Relaxed surfaces of Zr6CN2 (C2/m)

Miller indices refer to the conventional cell with roughly a = 5.7 Å, b = 9.8 Å, c = 5.7 Å, beta = 109.5°. A slab's termination, or an adsorbate's site, needn't be the most stable one. Unless it was free, the lattice is the bulk crystal's, which may come from another functional.

A (10-1) slab (5 C, 10 N and 30 Zr atoms), relaxed in r2SCAN:
45
Lattice="6.429 0 0 0 9.7233 0 0 0 24.9283" pbc="T T F"
N 6.407 1.598 7.58
C 3.257 4.862 7.558
N 6.407 8.125 7.58
Zr 1.436 0 7.682
Zr 4.834 3.251 7.687
Zr 4.834 6.473 7.687
Zr 4.844 0 7.841
Zr 1.645 3.216 7.862
Zr 1.645 6.508 7.862
Zr 0.032 1.618 9.954
Zr 3.193 4.862 9.968
Zr 0.032 8.106 9.954
C 4.831 0 10.084
N 1.622 3.243 10.08
N 1.622 6.48 10.08
Zr 3.232 1.631 10.151
Zr 0.057 4.862 10.157
Zr 3.232 8.092 10.151
Zr 4.786 0 12.318
Zr 1.634 3.226 12.329
Zr 1.634 6.497 12.329
N 3.236 1.609 12.464
C 0.022 4.862 12.464
N 3.236 8.115 12.464
Zr 1.687 0 12.61
Zr 4.839 3.226 12.599
Zr 4.839 6.497 12.599
C 1.642 0 14.844
Zr 3.241 1.631 14.777
N 4.851 3.243 14.848
Zr 6.416 4.862 14.771
N 4.851 6.48 14.848
Zr 3.241 8.092 14.777
Zr 0.012 1.618 14.974
Zr 3.279 4.862 14.961
Zr 0.012 8.106 14.974
Zr 1.629 0 17.087
Zr 4.828 3.216 17.066
Zr 4.828 6.508 17.066
Zr 5.037 0 17.246
Zr 1.638 3.251 17.242
Zr 1.638 6.473 17.242
N 0.066 1.598 17.349
N 0.066 8.125 17.349
C 3.216 4.862 17.37

A (100) slab (4 C, 8 N and 24 Zr atoms), relaxed in r2SCAN:
36
Lattice="5.7851 0 0 0 9.7233 0 0 0 25.5831" pbc="T T F"
Zr 2.916 3.335 7.666
Zr 0.249 4.862 7.688
Zr 2.916 6.389 7.666
C 4.018 4.862 8.783
N 1.11 3.291 8.864
N 1.11 6.432 8.864
Zr 4.991 3.254 10.067
Zr 4.991 6.469 10.067
Zr 4.711 0 10.164
Zr 1.835 1.624 10.154
Zr 2.174 4.862 10.195
Zr 1.835 8.1 10.154
C 2.865 0 11.405
N 5.77 1.609 11.394
N 5.77 8.114 11.394
Zr 0.932 0 12.613
Zr 3.886 1.64 12.685
Zr 3.886 8.084 12.685
Zr 0.78 3.222 12.898
Zr 0.78 6.501 12.898
Zr 3.735 4.862 12.97
N 4.682 3.252 14.189
C 1.801 4.862 14.179
N 4.682 6.471 14.189
Zr 2.493 0 15.388
Zr 2.832 3.238 15.429
Zr 5.741 4.862 15.419
Zr 2.832 6.485 15.429
Zr 5.461 1.608 15.517
Zr 5.461 8.116 15.517
N 3.556 1.57 16.719
N 3.556 8.153 16.719
C 0.649 0 16.8
Zr 4.418 0 17.895
Zr 1.751 1.527 17.917
Zr 1.751 8.196 17.917
